Relaxed crystal structures

Nb2VC2 (C2/m), relaxed in PBEsol:
{"group": "C2/m", "cell": {"a": 9.7, "b": 4.47, "c": 5.999, "beta": 113.09}, "sites": [["Nb", "4i", 0.0154, 0, 0.261], ["Nb", "4i", 0.3287, 0, 0.9077], ["V", "4i", 0.3504, 0, 0.4013], ["C", "4i", 0.1686, 0, 0.0883], ["C", "4i", 0.4972, 0, 0.7407]]}

V5SiC2 (Cmcm), relaxed in r2SCAN:
{"group": "Cmcm", "cell": {"a": 2.99, "b": 9.664, "c": 12.399}, "sites": [["V", "4c", 0, 0.2506, 0.25], ["V", "8f", 0, 0.3422, 0.5623], ["V", "8f", 0, 0.0654, 0.6211], ["Si", "4c", 0, 0.5486, 0.25], ["C", "8f", 0, 0.2958, 0.0927]]}

V3C (Cmcm), no spin, relaxed in r2SCAN:
{"group": "Cmcm", "cell": {"a": 3.033, "b": 9.533, "c": 12.46}, "sites": [["V", "4c", 0, 0.1889, 0.25], ["V", "8f", 0, 0.3428, 0.5568], ["V", "8f", 0, 0.0638, 0.6025], ["V", "4c", 0, 0.4672, 0.25], ["C", "8f", 0, 0.2945, 0.1079]]}

V5AlC2 (Cmcm), no spin, relaxed in r2SCAN:
{"group": "Cmcm", "cell": {"a": 2.85, "b": 10.32, "c": 12.678}, "sites": [["V", "4c", 0, 0.2811, 0.25], ["V", "8f", 0, 0.3213, 0.5717], ["V", "8f", 0, 0.0525, 0.5927], ["Al", "4c", 0, 0.5554, 0.25], ["C", "8f", 0, 0.313, 0.0885]]}
